Relaxed surfaces of Pt3MgIn5Te (Fmm2)

Miller indices refer to the conventional cell with roughly a = 13.4 Å, b = 13.3 Å, c = 9.4 Å. A slab's termination, or an adsorbate's site, needn't be the most stable one. Unless it was free, the lattice is the bulk crystal's, which may come from another functional.

A (111) slab (20 In, 4 Mg, 12 Pt and 4 Te atoms), relaxed in RPBE with the first 17 atoms held:
40
Lattice="8.3824 0 0 -2.8784 7.9273 0 0 0 26.4305" pbc="T T F"
In 4.016 5.102 10.161
Mg 7.368 0.868 10.628
In -1.106 6.799 10.649
Pt 1.267 1.094 12.297
In 6.03 3.881 12.265
In 2.197 6.447 12.301
Pt 5.038 6.604 12.343
Te 4.113 1.299 12.376
In 0.511 3.83 12.353
In 7.463 0.862 14.054
Mg -1.015 6.797 14.07
Te 4.113 5.065 14.563
In 2.19 2.487 14.666
Pt 5.164 2.452 14.726
Pt 1.267 5.235 14.701
In -0.919 3.824 15.774
In 1.772 7.768 15.813
In 1.759 4.974 7.116
Te 1.167 1.034 7.253
Mg 4.36 3.144 7.528
In 4.909 6.425 7.548
Pt -0.651 6.523 7.999
Pt 6.951 1.182 8.073
In -1.11 3.865 8.765
In 1.746 7.8 8.768
In 2.077 2.472 9.886
Pt 5.073 2.412 9.974
Pt 1.161 5.222 9.975
Pt 6.953 1.209 16.82
Pt -0.464 6.366 16.849
In 5.121 6.563 16.867
In 1.416 1.073 17.015
In 4.796 2.708 17.624
Mg 1.802 4.935 17.566
Pt 4.18 5.019 18.887
Pt 2.422 2.723 18.954
In -0.291 2.426 19.308
Te -1.447 5.342 19.304
In 3.35 7.618 19.332
In 3.154 0.089 19.494

A (111) slab with O added as an adsorbate (20 In, 4 Mg, 1 O, 12 Pt and 4 Te atoms), relaxed in RPBE with the first 28 atoms held:
41
Lattice="8.3824 0 0 -2.8784 7.9273 0 0 0 26.4305" pbc="T T F"
In 3.154 0.089 5.687
In 3.35 7.618 5.848
In -0.291 2.426 5.873
Te -1.447 5.342 5.877
Pt 2.422 2.723 6.226
Pt 4.18 5.019 6.293
In 4.796 2.708 7.557
Mg 1.802 4.935 7.615
In 1.416 1.073 8.166
Pt -0.464 6.366 8.331
In 5.121 6.563 8.314
Pt 6.953 1.209 8.36
In -0.919 3.824 9.406
In 1.772 7.768 9.367
In 2.19 2.487 10.514
Pt 5.164 2.452 10.455
Pt 1.267 5.235 10.48
Te 4.113 5.065 10.618
In 7.463 0.862 11.126
Mg -1.015 6.797 11.111
Te 4.113 1.299 12.804
In 0.511 3.83 12.828
Pt 5.038 6.604 12.838
Pt 1.267 1.094 12.884
In 6.03 3.881 12.916
In 2.197 6.447 12.879
In -1.106 6.799 14.532
Mg 7.368 0.868 14.553
In 3.948 5.083 15.017
Pt 5.037 2.401 15.229
Pt 1.118 5.211 15.181
In 2.075 2.477 15.308
In -1.083 3.822 16.358
In 1.776 7.716 16.375
Pt 6.947 1.142 17.113
Pt -0.664 6.491 17.18
In 4.897 6.363 17.574
Mg 4.391 3.088 17.699
Te 1.18 1.057 17.918
O 3.729 4.693 18.555
In 1.558 5.124 18.646

A (111) slab with O added as an adsorbate (20 In, 4 Mg, 1 O, 12 Pt and 4 Te atoms), relaxed in RPBE with the first 28 atoms held:
41
Lattice="8.3824 0 0 -2.8784 7.9273 0 0 0 26.4305" pbc="T T F"
In 3.154 0.089 5.687
In 3.35 7.618 5.848
In -0.291 2.426 5.873
Te -1.447 5.342 5.877
Pt 2.422 2.723 6.226
Pt 4.18 5.019 6.293
In 4.796 2.708 7.557
Mg 1.802 4.935 7.615
In 1.416 1.073 8.166
Pt -0.464 6.366 8.331
In 5.121 6.563 8.314
Pt 6.953 1.209 8.36
In -0.919 3.824 9.406
In 1.772 7.768 9.367
In 2.19 2.487 10.514
Pt 5.164 2.452 10.455
Pt 1.267 5.235 10.48
Te 4.113 5.065 10.618
In 7.463 0.862 11.126
Mg -1.015 6.797 11.111
Te 4.113 1.299 12.804
In 0.511 3.83 12.828
Pt 5.038 6.604 12.838
Pt 1.267 1.094 12.884
In 6.03 3.881 12.916
In 2.197 6.447 12.879
In -1.106 6.799 14.532
Mg 7.368 0.868 14.553
In 3.985 5.097 15.061
Pt 5.124 2.428 15.219
In 2.109 2.486 15.308
Pt 1.102 5.214 15.253
In 1.861 7.838 16.362
In -1.152 3.898 16.611
Pt 7.091 1.136 17.125
Pt -0.5 6.69 17.135
In 4.999 6.369 17.656
Mg 4.557 3.038 17.779
Te 1.281 1.064 17.994
In 1.866 5.019 18.045
O 5.782 4.444 18.281

A (111) slab (20 In, 4 Mg, 12 Pt and 4 Te atoms), relaxed in RPBE with the first 28 atoms held:
40
Lattice="8.3824 0 0 -2.8784 7.9273 0 0 0 26.4305" pbc="T T F"
In 3.154 0.089 5.687
In 3.35 7.618 5.848
In -0.291 2.426 5.873
Te -1.447 5.342 5.877
Pt 2.422 2.723 6.226
Pt 4.18 5.019 6.293
In 4.796 2.708 7.557
Mg 1.802 4.935 7.615
In 1.416 1.073 8.166
Pt -0.464 6.366 8.331
In 5.121 6.563 8.314
Pt 6.953 1.209 8.36
In -0.919 3.824 9.406
In 1.772 7.768 9.367
In 2.19 2.487 10.514
Pt 5.164 2.452 10.455
Pt 1.267 5.235 10.48
Te 4.113 5.065 10.618
In 7.463 0.862 11.126
Mg -1.015 6.797 11.111
Te 4.113 1.299 12.804
In 0.511 3.83 12.828
Pt 5.038 6.604 12.838
Pt 1.267 1.094 12.884
In 6.03 3.881 12.916
In 2.197 6.447 12.879
In -1.106 6.799 14.532
Mg 7.368 0.868 14.553
In 3.979 5.099 15.038
Pt 5.064 2.407 15.192
Pt 1.144 5.219 15.207
In 2.076 2.46 15.293
In -1.114 3.869 16.399
In 1.724 7.799 16.406
Pt 6.929 1.184 17.109
Pt -0.676 6.525 17.18
In 4.891 6.42 17.633
Mg 4.428 3.104 17.67
Te 1.154 1.036 17.897
In 1.787 4.934 18.029

A (111) slab with CO added as an adsorbate (1 C, 20 In, 4 Mg, 1 O, 12 Pt and 4 Te atoms), relaxed in RPBE with the first 28 atoms held:
42
Lattice="8.3824 0 0 -2.8784 7.9273 0 0 0 26.4305" pbc="T T F"
In 1.759 4.974 5.866
Te 1.167 1.034 6.003
Mg 4.36 3.144 6.278
In 4.909 6.425 6.298
Pt -0.651 6.523 6.749
Pt 6.951 1.182 6.823
In -1.11 3.865 7.515
In 1.746 7.8 7.518
In 2.077 2.472 8.636
Pt 5.073 2.412 8.724
Pt 1.161 5.222 8.725
In 4.016 5.102 8.911
Mg 7.368 0.868 9.378
In -1.106 6.799 9.399
Pt 1.267 1.094 11.047
In 6.03 3.881 11.015
Te 4.113 1.299 11.126
In 0.511 3.83 11.103
In 2.197 6.447 11.051
Pt 5.038 6.604 11.093
In 7.463 0.862 12.804
Mg -1.015 6.797 12.82
Te 4.113 5.065 13.313
In 2.19 2.487 13.416
Pt 5.164 2.452 13.476
Pt 1.267 5.235 13.451
In -0.919 3.824 14.524
In 1.772 7.768 14.563
Pt 6.948 1.214 15.552
Pt -0.477 6.378 15.594
In 5.091 6.53 15.693
In 1.379 1.094 15.794
In 4.753 2.742 16.304
Mg 1.777 4.89 16.279
Pt 4.075 4.991 17.753
Pt 2.42 2.701 17.856
In 3.186 0.003 18.146
In -0.312 2.346 18.143
Te -1.401 5.272 18.066
In 3.36 7.669 18.069
C 3.232 3.944 19.325
O 3.189 3.999 20.501

A (111) slab with CO added as an adsorbate (1 C, 20 In, 4 Mg, 1 O, 12 Pt and 4 Te atoms), relaxed in RPBE with the first 28 atoms held:
42
Lattice="8.3824 0 0 -2.8784 7.9273 0 0 0 26.4305" pbc="T T F"
In 1.759 4.974 5.866
Te 1.167 1.034 6.003
Mg 4.36 3.144 6.278
In 4.909 6.425 6.298
Pt -0.651 6.523 6.749
Pt 6.951 1.182 6.823
In -1.11 3.865 7.515
In 1.746 7.8 7.518
In 2.077 2.472 8.636
Pt 5.073 2.412 8.724
Pt 1.161 5.222 8.725
In 4.016 5.102 8.911
Mg 7.368 0.868 9.378
In -1.106 6.799 9.399
Pt 1.267 1.094 11.047
In 6.03 3.881 11.015
Te 4.113 1.299 11.126
In 0.511 3.83 11.103
In 2.197 6.447 11.051
Pt 5.038 6.604 11.093
In 7.463 0.862 12.804
Mg -1.015 6.797 12.82
Te 4.113 5.065 13.313
In 2.19 2.487 13.416
Pt 5.164 2.452 13.476
Pt 1.267 5.235 13.451
In -0.919 3.824 14.524
In 1.772 7.768 14.563
Pt 6.94 1.233 15.529
Pt -0.447 6.388 15.582
In 5.16 6.613 15.611
In 1.419 1.189 15.844
Mg 1.808 4.882 16.328
In 4.717 2.705 16.35
Pt 4.204 5.051 17.6
Pt 2.421 2.686 18.005
Te -1.428 5.26 18.031
In 3.381 7.647 18.049
In -0.379 2.332 18.122
In 0.333 7.881 18.091
C 2.72 3.418 19.748
O 2.826 3.78 20.844

A (111) slab with CO added as an adsorbate (1 C, 20 In, 4 Mg, 1 O, 12 Pt and 4 Te atoms), relaxed in RPBE with the first 28 atoms held:
42
Lattice="8.3824 0 0 -2.8784 7.9273 0 0 0 26.4305" pbc="T T F"
In 3.154 0.089 5.687
In 3.35 7.618 5.848
In -0.291 2.426 5.873
Te -1.447 5.342 5.877
Pt 2.422 2.723 6.226
Pt 4.18 5.019 6.293
In 4.796 2.708 7.557
Mg 1.802 4.935 7.615
In 1.416 1.073 8.166
Pt -0.464 6.366 8.331
In 5.121 6.563 8.314
Pt 6.953 1.209 8.36
In -0.919 3.824 9.406
In 1.772 7.768 9.367
In 2.19 2.487 10.514
Pt 5.164 2.452 10.455
Pt 1.267 5.235 10.48
Te 4.113 5.065 10.618
In 7.463 0.862 11.126
Mg -1.015 6.797 11.111
Te 4.113 1.299 12.804
In 0.511 3.83 12.828
Pt 5.038 6.604 12.838
Pt 1.267 1.094 12.884
In 6.03 3.881 12.916
In 2.197 6.447 12.879
In -1.106 6.799 14.532
Mg 7.368 0.868 14.553
Pt 1.192 5.177 15.106
Pt 5.094 2.382 15.164
In 4.098 5.134 15.171
In 2.092 2.467 15.256
In 2.028 7.561 16.252
In -1.193 3.941 16.376
In 0.59 0.35 17.225
Pt -0.239 6.35 17.225
Pt 6.489 1.527 17.417
Mg 3.84 2.182 17.828
In 1.857 4.557 17.993
Te 2.537 0.089 19.337
C 6.649 1.451 19.293
O 6.745 1.426 20.451

A (011) slab (40 In, 8 Mg, 24 Pt and 8 Te atoms), relaxed in RPBE with the first 40 atoms held:
80
Lattice="13.7112 0 0 0 16.7648 0 0 0 22.3053" pbc="T T F"
In 4.618 0.681 9.796
In 9.094 0.681 9.796
In 0 3.566 9.85
Pt 4.462 6.223 9.754
Pt 9.25 6.223 9.754
In 4.618 9.064 9.796
In 9.094 9.064 9.796
In 0 11.949 9.85
Pt 4.462 14.606 9.754
Pt 9.25 14.606 9.754
Pt 0 0.593 9.918
Pt 0 8.975 9.918
In 1.713 6.676 10.137
In 11.999 6.676 10.137
In 1.713 15.058 10.137
In 11.999 15.058 10.137
In 6.856 5.231 11.053
In 6.856 13.613 11.053
In 6.856 2.367 11.155
Mg 3.428 3.893 11.15
Mg 10.283 3.893 11.15
In 6.856 10.75 11.155
Mg 3.428 12.276 11.15
Mg 10.283 12.276 11.15
In 1.713 1.106 12.171
In 11.999 1.106 12.171
In 1.713 9.488 12.171
In 11.999 9.488 12.171
Te 4.678 7.147 12.446
Te 9.033 7.147 12.446
Pt 0 7.216 12.351
Te 4.678 15.53 12.446
Te 9.033 15.53 12.446
Pt 0 15.598 12.351
Pt 4.462 1.611 12.48
Pt 9.25 1.611 12.48
Pt 4.462 9.994 12.48
Pt 9.25 9.994 12.48
In 0 4.367 12.601
In 0 12.749 12.601
In 0 13.974 7.27
Mg 3.145 15.067 7.475
Mg 10.566 15.067 7.475
In 5.151 3.919 8.209
In 8.56 3.919 8.209
In 5.126 12.241 8.188
In 8.586 12.241 8.188
Te 2.093 1.614 8.318
Te 11.618 1.614 8.318
Te 2.092 10.046 8.375
Te 11.619 10.046 8.375
In 6.856 15.657 8.418
Pt 6.856 1.756 8.53
In 6.856 7.239 8.489
Pt 6.856 10.125 8.54
Pt 2.381 12.751 8.685
Pt 11.33 12.751 8.685
Pt 2.464 4.28 8.848
Pt 11.247 4.28 8.848
Pt 2.407 11.798 13.562
Pt 11.304 11.798 13.562
Pt 2.376 3.373 13.697
Pt 11.335 3.373 13.697
Pt 6.856 5.939 13.658
Pt 6.856 14.314 13.657
In 2.105 6.169 13.863
In 11.606 6.169 13.863
In 2.191 14.515 14.039
In 11.52 14.515 14.039
In 5.052 3.951 14.085
In 8.659 3.951 14.085
In 5.11 12.237 14.075
In 8.601 12.237 14.075
In 6.856 0.592 14.176
In 6.856 9.016 14.15
Mg 3.063 0.973 14.826
Mg 10.648 0.973 14.826
In 0 2.584 15.074
In 0 10.905 15.103
In 0 16.325 15.296

A (011) slab (40 In, 8 Mg, 24 Pt and 8 Te atoms), relaxed in RPBE with the first 43 atoms held:
80
Lattice="13.7112 0 0 0 16.7648 0 0 0 22.3053" pbc="T T F"
In 0 13.974 6.02
Mg 3.145 15.067 6.225
Mg 10.566 15.067 6.225
In 5.126 12.241 6.938
In 8.586 12.241 6.938
In 5.151 3.919 6.959
In 8.56 3.919 6.959
Te 2.093 1.614 7.068
Te 11.618 1.614 7.068
Te 2.092 10.046 7.125
Te 11.619 10.046 7.125
In 6.856 7.239 7.239
In 6.856 15.657 7.168
Pt 6.856 1.756 7.28
Pt 6.856 10.125 7.29
Pt 2.381 12.751 7.435
Pt 11.33 12.751 7.435
Pt 2.464 4.28 7.598
Pt 11.247 4.28 7.598
In 4.618 0.681 8.546
In 9.094 0.681 8.546
Pt 4.462 6.223 8.504
Pt 9.25 6.223 8.504
In 4.618 9.064 8.546
In 9.094 9.064 8.546
Pt 4.462 14.606 8.504
Pt 9.25 14.606 8.504
In 0 3.566 8.6
In 0 11.949 8.6
Pt 0 0.593 8.668
Pt 0 8.975 8.668
In 1.713 6.676 8.887
In 11.999 6.676 8.887
In 1.713 15.058 8.887
In 11.999 15.058 8.887
In 6.856 5.231 9.803
In 6.856 13.613 9.803
In 6.856 2.367 9.905
Mg 3.428 3.893 9.9
Mg 10.283 3.893 9.9
In 6.856 10.75 9.905
Mg 3.428 12.276 9.9
Mg 10.283 12.276 9.9
In 1.674 1.119 10.793
In 12.038 1.119 10.793
Pt 0 7.237 11.087
Pt 0 15.642 11.131
Pt 4.456 1.647 11.225
Pt 9.255 1.647 11.225
In 1.704 9.432 11.157
In 12.007 9.432 11.157
Pt 4.458 10.064 11.177
Pt 9.254 10.064 11.177
In 0 4.393 11.288
Te 4.648 7.242 11.303
Te 9.063 7.242 11.303
In 0 12.877 11.283
Te 4.625 15.567 11.461
Te 9.086 15.567 11.461
Pt 2.375 11.846 12.337
Pt 11.336 11.846 12.337
Pt 2.363 3.367 12.405
Pt 11.348 3.367 12.405
Pt 6.856 5.982 12.401
Pt 6.856 14.333 12.436
In 2.091 6.146 12.618
In 11.62 6.146 12.618
In 5.045 3.983 12.81
In 8.667 3.983 12.81
In 5.092 12.266 12.827
In 8.62 12.266 12.827
In 6.856 9.105 12.935
In 2.118 14.525 12.895
In 11.594 14.525 12.895
In 6.856 0.74 12.961
Mg 2.968 0.937 13.489
Mg 10.744 0.937 13.489
In 0 2.527 13.72
In 0 11.152 13.904
In 0 16.306 14.19

A (011) slab with O added as an adsorbate (40 In, 8 Mg, 1 O, 24 Pt and 8 Te atoms), relaxed in RPBE with the first 43 atoms held:
81
Lattice="13.7112 0 0 0 16.7648 0 0 0 22.3053" pbc="T T F"
In 0 13.974 6.02
Mg 3.145 15.067 6.225
Mg 10.566 15.067 6.225
In 5.126 12.241 6.938
In 8.586 12.241 6.938
In 5.151 3.919 6.959
In 8.56 3.919 6.959
Te 2.093 1.614 7.068
Te 11.618 1.614 7.068
Te 2.092 10.046 7.125
Te 11.619 10.046 7.125
In 6.856 7.239 7.239
In 6.856 15.657 7.168
Pt 6.856 1.756 7.28
Pt 6.856 10.125 7.29
Pt 2.381 12.751 7.435
Pt 11.33 12.751 7.435
Pt 2.464 4.28 7.598
Pt 11.247 4.28 7.598
In 4.618 0.681 8.546
In 9.094 0.681 8.546
Pt 4.462 6.223 8.504
Pt 9.25 6.223 8.504
In 4.618 9.064 8.546
In 9.094 9.064 8.546
Pt 4.462 14.606 8.504
Pt 9.25 14.606 8.504
In 0 3.566 8.6
In 0 11.949 8.6
Pt 0 0.593 8.668
Pt 0 8.975 8.668
In 1.713 6.676 8.887
In 11.999 6.676 8.887
In 1.713 15.058 8.887
In 11.999 15.058 8.887
In 6.856 5.231 9.803
In 6.856 13.613 9.803
In 6.856 2.367 9.905
Mg 3.428 3.893 9.9
Mg 10.283 3.893 9.9
In 6.856 10.75 9.905
Mg 3.428 12.276 9.9
Mg 10.283 12.276 9.9
In 11.933 1.097 10.819
In 1.647 1.17 10.822
Pt 0.017 7.252 11.065
In 1.71 9.435 11.132
In 12.005 9.423 11.099
Pt 9.234 1.759 11.213
Pt 4.455 10.034 11.16
Pt 9.256 10.023 11.161
Pt 13.708 15.638 11.17
Pt 4.435 1.648 11.26
In 0.001 4.419 11.272
Te 9.058 7.242 11.256
Te 4.625 7.251 11.256
In 0.045 12.821 11.303
Te 4.781 15.598 11.426
Pt 2.398 11.813 12.344
Pt 11.349 11.809 12.298
Pt 2.341 3.383 12.43
Pt 11.383 3.478 12.419
Pt 6.842 6.056 12.384
In 11.412 14.52 12.399
Pt 6.852 14.19 12.521
In 2.071 6.171 12.634
In 11.642 6.223 12.621
In 2.269 14.514 12.678
In 8.707 4.114 12.825
In 5.098 12.178 12.829
In 8.638 12.205 12.79
In 6.755 1.401 12.884
In 4.954 4.137 12.884
In 6.857 9.066 12.933
Te 8.838 16.007 13.118
Mg 2.988 0.995 13.575
Mg 10.711 1.323 13.724
In 13.705 11.067 13.837
In 13.699 2.781 13.857
In 13.627 16.461 13.956
O 2.093 16.12 14.128

A (011) slab with O added as an adsorbate (40 In, 8 Mg, 1 O, 24 Pt and 8 Te atoms), relaxed in RPBE with the first 45 atoms held:
81
Lattice="13.7112 0 0 0 16.7648 0 0 0 22.3053" pbc="T T F"
In 0 16.325 5.76
In 0 2.584 5.982
In 0 10.905 5.952
Mg 3.063 0.973 6.23
Mg 10.648 0.973 6.23
In 6.856 0.592 6.879
In 6.856 9.016 6.905
In 5.052 3.951 6.971
In 8.659 3.951 6.971
In 5.11 12.237 6.981
In 8.601 12.237 6.981
In 2.191 14.515 7.017
In 11.52 14.515 7.017
In 2.105 6.169 7.192
In 11.606 6.169 7.192
Pt 2.376 3.373 7.358
Pt 11.335 3.373 7.358
Pt 6.856 5.939 7.398
Pt 6.856 14.314 7.399
Pt 2.407 11.798 7.493
Pt 11.304 11.798 7.493
In 0 4.367 8.455
In 0 12.749 8.455
Pt 4.462 1.611 8.575
Pt 9.25 1.611 8.575
Te 4.678 7.147 8.609
Te 9.033 7.147 8.609
Pt 4.462 9.994 8.575
Pt 9.25 9.994 8.575
Te 4.678 15.53 8.609
Te 9.033 15.53 8.609
Pt 0 7.216 8.704
Pt 0 15.598 8.704
In 1.713 1.106 8.885
In 11.999 1.106 8.885
In 1.713 9.488 8.885
In 11.999 9.488 8.885
In 6.856 2.367 9.9
Mg 3.428 3.893 9.905
Mg 10.283 3.893 9.905
In 6.856 10.75 9.9
Mg 3.428 12.276 9.905
Mg 10.283 12.276 9.905
In 6.856 5.231 10.002
In 6.856 13.613 10.002
In 1.754 15.015 10.66
In 11.958 15.015 10.66
In 1.696 6.757 11.065
In 12.015 6.757 11.065
Pt 0 9.078 11.144
Pt 4.477 6.19 11.192
Pt 9.234 6.19 11.192
In 0 11.953 11.208
Pt 4.488 14.562 11.242
Pt 9.223 14.562 11.242
Pt 0 0.601 11.309
In 4.482 0.731 11.364
In 9.229 0.731 11.364
In 0 3.598 11.353
In 4.477 9.092 11.362
In 9.234 9.092 11.362
Pt 2.499 4.36 12.24
Pt 11.212 4.36 12.24
Pt 2.344 12.921 12.404
Pt 11.367 12.921 12.404
Pt 6.856 1.754 12.51
In 6.856 7.309 12.471
Pt 6.856 10.175 12.503
In 6.856 15.696 12.457
Te 2.078 10.164 12.767
Te 11.633 10.164 12.767
Te 2.084 1.739 12.887
Te 11.627 1.739 12.887
In 5.197 3.981 12.851
In 8.514 3.981 12.851
In 5.093 12.307 12.858
In 8.618 12.307 12.858
Mg 1.554 15.629 13.471
Mg 12.158 15.629 13.471
In 0 12.994 14.25
O 0 15.197 14.496

A (011) slab (40 In, 8 Mg, 24 Pt and 8 Te atoms), relaxed in RPBE with the first 43 atoms held:
80
Lattice="13.7112 0 0 0 16.7648 0 0 0 22.3053" pbc="T T F"
In 0 13.974 6.02
Mg 3.145 15.067 6.225
Mg 10.566 15.067 6.225
In 5.126 12.241 6.938
In 8.586 12.241 6.938
In 5.151 3.919 6.959
In 8.56 3.919 6.959
Te 2.093 1.614 7.068
Te 11.618 1.614 7.068
Te 2.092 10.046 7.125
Te 11.619 10.046 7.125
In 6.856 7.239 7.239
In 6.856 15.657 7.168
Pt 6.856 1.756 7.28
Pt 6.856 10.125 7.29
Pt 2.381 12.751 7.435
Pt 11.33 12.751 7.435
Pt 2.464 4.28 7.598
Pt 11.247 4.28 7.598
In 4.618 0.681 8.546
In 9.094 0.681 8.546
Pt 4.462 6.223 8.504
Pt 9.25 6.223 8.504
In 4.618 9.064 8.546
In 9.094 9.064 8.546
Pt 4.462 14.606 8.504
Pt 9.25 14.606 8.504
In 0 3.566 8.6
In 0 11.949 8.6
Pt 0 0.593 8.668
Pt 0 8.975 8.668
In 1.713 6.676 8.887
In 11.999 6.676 8.887
In 1.713 15.058 8.887
In 11.999 15.058 8.887
In 6.856 5.231 9.803
In 6.856 13.613 9.803
In 6.856 2.367 9.905
Mg 3.428 3.893 9.9
Mg 10.283 3.893 9.9
In 6.856 10.75 9.905
Mg 3.428 12.276 9.9
Mg 10.283 12.276 9.9
In 11.91 1.047 10.817
In 1.642 1.147 10.792
Pt 0.01 7.249 11.074
In 12.01 9.442 11.123
Pt 13.693 15.655 11.131
Pt 4.431 1.646 11.239
Pt 9.227 1.731 11.219
In 1.706 9.437 11.151
Pt 4.454 10.039 11.163
Pt 9.252 10.033 11.168
In 0.002 4.425 11.285
Te 4.617 7.242 11.254
Te 9.072 7.235 11.263
In 0.051 12.868 11.279
Te 4.693 15.586 11.477
Pt 2.381 11.825 12.347
Pt 11.349 11.842 12.302
Pt 2.349 3.382 12.395
Pt 11.373 3.46 12.406
Pt 6.848 6.062 12.379
Pt 6.822 14.213 12.506
In 11.644 6.208 12.647
In 11.532 14.541 12.637
In 2.072 6.173 12.666
In 8.688 4.089 12.813
In 5.083 12.186 12.83
In 8.639 12.244 12.779
In 6.714 1.403 12.916
In 4.96 4.143 12.882
In 6.859 9.08 12.903
In 2.187 14.522 12.872
Te 8.828 16.028 12.956
Mg 2.901 0.908 13.467
Mg 10.724 1.268 13.697
In 13.707 2.524 13.694
In 13.695 11.123 13.843
In 0.001 16.249 14.165

A (011) slab with CO added as an adsorbate (1 C, 40 In, 8 Mg, 1 O, 24 Pt and 8 Te atoms), relaxed in RPBE with the first 45 atoms held:
82
Lattice="13.7112 0 0 0 16.7648 0 0 0 22.3053" pbc="T T F"
In 0 16.325 5.76
In 0 2.584 5.982
In 0 10.905 5.952
Mg 3.063 0.973 6.23
Mg 10.648 0.973 6.23
In 6.856 0.592 6.879
In 6.856 9.016 6.905
In 5.052 3.951 6.971
In 8.659 3.951 6.971
In 5.11 12.237 6.981
In 8.601 12.237 6.981
In 2.191 14.515 7.017
In 11.52 14.515 7.017
In 2.105 6.169 7.192
In 11.606 6.169 7.192
Pt 2.376 3.373 7.358
Pt 11.335 3.373 7.358
Pt 6.856 5.939 7.398
Pt 6.856 14.314 7.399
Pt 2.407 11.798 7.493
Pt 11.304 11.798 7.493
In 0 4.367 8.455
In 0 12.749 8.455
Pt 4.462 1.611 8.575
Pt 9.25 1.611 8.575
Te 4.678 7.147 8.609
Te 9.033 7.147 8.609
Pt 4.462 9.994 8.575
Pt 9.25 9.994 8.575
Te 4.678 15.53 8.609
Te 9.033 15.53 8.609
Pt 0 7.216 8.704
Pt 0 15.598 8.704
In 1.713 1.106 8.885
In 11.999 1.106 8.885
In 1.713 9.488 8.885
In 11.999 9.488 8.885
In 6.856 2.367 9.9
Mg 3.428 3.893 9.905
Mg 10.283 3.893 9.905
In 6.856 10.75 9.9
Mg 3.428 12.276 9.905
Mg 10.283 12.276 9.905
In 6.856 5.231 10.002
In 6.856 13.613 10.002
In 11.985 15.009 10.694
In 1.691 15.05 10.779
In 1.684 6.866 10.995
Pt 13.663 0.679 11.149
Pt 4.442 6.152 11.138
In 12.026 6.697 11.106
Pt 9.245 6.171 11.192
Pt 13.636 9.051 11.152
In 13.674 11.859 11.169
Pt 4.518 14.558 11.234
Pt 9.17 14.646 11.32
In 4.391 0.829 11.437
In 9.204 0.783 11.385
In 4.448 9.057 11.38
In 9.265 9.083 11.388
In 0.247 3.559 11.477
Pt 11.315 4.259 12.205
Pt 2.299 12.789 12.349
Pt 11.329 12.827 12.343
In 6.85 7.282 12.435
In 6.799 15.757 12.433
Pt 6.839 1.814 12.522
Pt 6.833 10.114 12.492
Pt 2.555 4.843 12.616
Te 11.68 1.639 12.845
In 8.581 3.969 12.823
Te 2.021 10.113 12.815
In 5.059 12.22 12.835
In 8.569 12.268 12.822
In 5.12 3.91 12.852
Te 11.673 10.149 12.863
Te 1.904 0.766 13.166
Mg 10.715 15.247 13.421
Mg 3.143 15.035 13.5
In 0.004 13.873 13.704
C 1.747 4.46 14.272
O 1.287 4.322 15.331

A (011) slab (40 In, 8 Mg, 24 Pt and 8 Te atoms), relaxed in RPBE with the first 45 atoms held:
80
Lattice="13.7112 0 0 0 16.7648 0 0 0 22.3053" pbc="T T F"
In 0 16.325 5.76
In 0 2.584 5.982
In 0 10.905 5.952
Mg 3.063 0.973 6.23
Mg 10.648 0.973 6.23
In 6.856 0.592 6.879
In 6.856 9.016 6.905
In 5.052 3.951 6.971
In 8.659 3.951 6.971
In 5.11 12.237 6.981
In 8.601 12.237 6.981
In 2.191 14.515 7.017
In 11.52 14.515 7.017
In 2.105 6.169 7.192
In 11.606 6.169 7.192
Pt 2.376 3.373 7.358
Pt 11.335 3.373 7.358
Pt 6.856 5.939 7.398
Pt 6.856 14.314 7.399
Pt 2.407 11.798 7.493
Pt 11.304 11.798 7.493
In 0 4.367 8.455
In 0 12.749 8.455
Pt 4.462 1.611 8.575
Pt 9.25 1.611 8.575
Te 4.678 7.147 8.609
Te 9.033 7.147 8.609
Pt 4.462 9.994 8.575
Pt 9.25 9.994 8.575
Te 4.678 15.53 8.609
Te 9.033 15.53 8.609
Pt 0 7.216 8.704
Pt 0 15.598 8.704
In 1.713 1.106 8.885
In 11.999 1.106 8.885
In 1.713 9.488 8.885
In 11.999 9.488 8.885
In 6.856 2.367 9.9
Mg 3.428 3.893 9.905
Mg 10.283 3.893 9.905
In 6.856 10.75 9.9
Mg 3.428 12.276 9.905
Mg 10.283 12.276 9.905
In 6.856 5.231 10.002
In 6.856 13.613 10.002
In 1.703 15.063 10.721
In 12.018 15.062 10.738
In 1.705 6.725 11.139
In 12.01 6.727 11.118
Pt 0.004 0.733 11.17
Pt 4.483 6.174 11.205
Pt 9.23 6.175 11.198
Pt 0 9.013 11.154
In 0.011 11.853 11.18
Pt 4.518 14.641 11.299
Pt 9.206 14.631 11.304
In 4.495 0.788 11.374
In 9.223 0.785 11.373
In 0.008 3.627 11.378
In 4.443 9.079 11.384
In 9.262 9.08 11.384
Pt 2.504 4.283 12.259
Pt 11.223 4.29 12.251
Pt 11.37 12.826 12.337
In 6.856 7.305 12.443
Pt 2.342 12.867 12.354
Pt 6.861 1.798 12.524
Pt 6.85 10.14 12.493
In 6.862 15.742 12.469
Te 11.685 10.136 12.824
Te 2.034 10.169 12.84
In 5.093 12.266 12.818
In 8.608 12.266 12.819
Te 2.044 1.615 12.901
Te 11.668 1.625 12.878
In 5.183 3.967 12.855
In 8.548 3.961 12.854
Mg 10.699 15.237 13.445
Mg 3.01 15.283 13.427
In 13.709 14.007 13.633
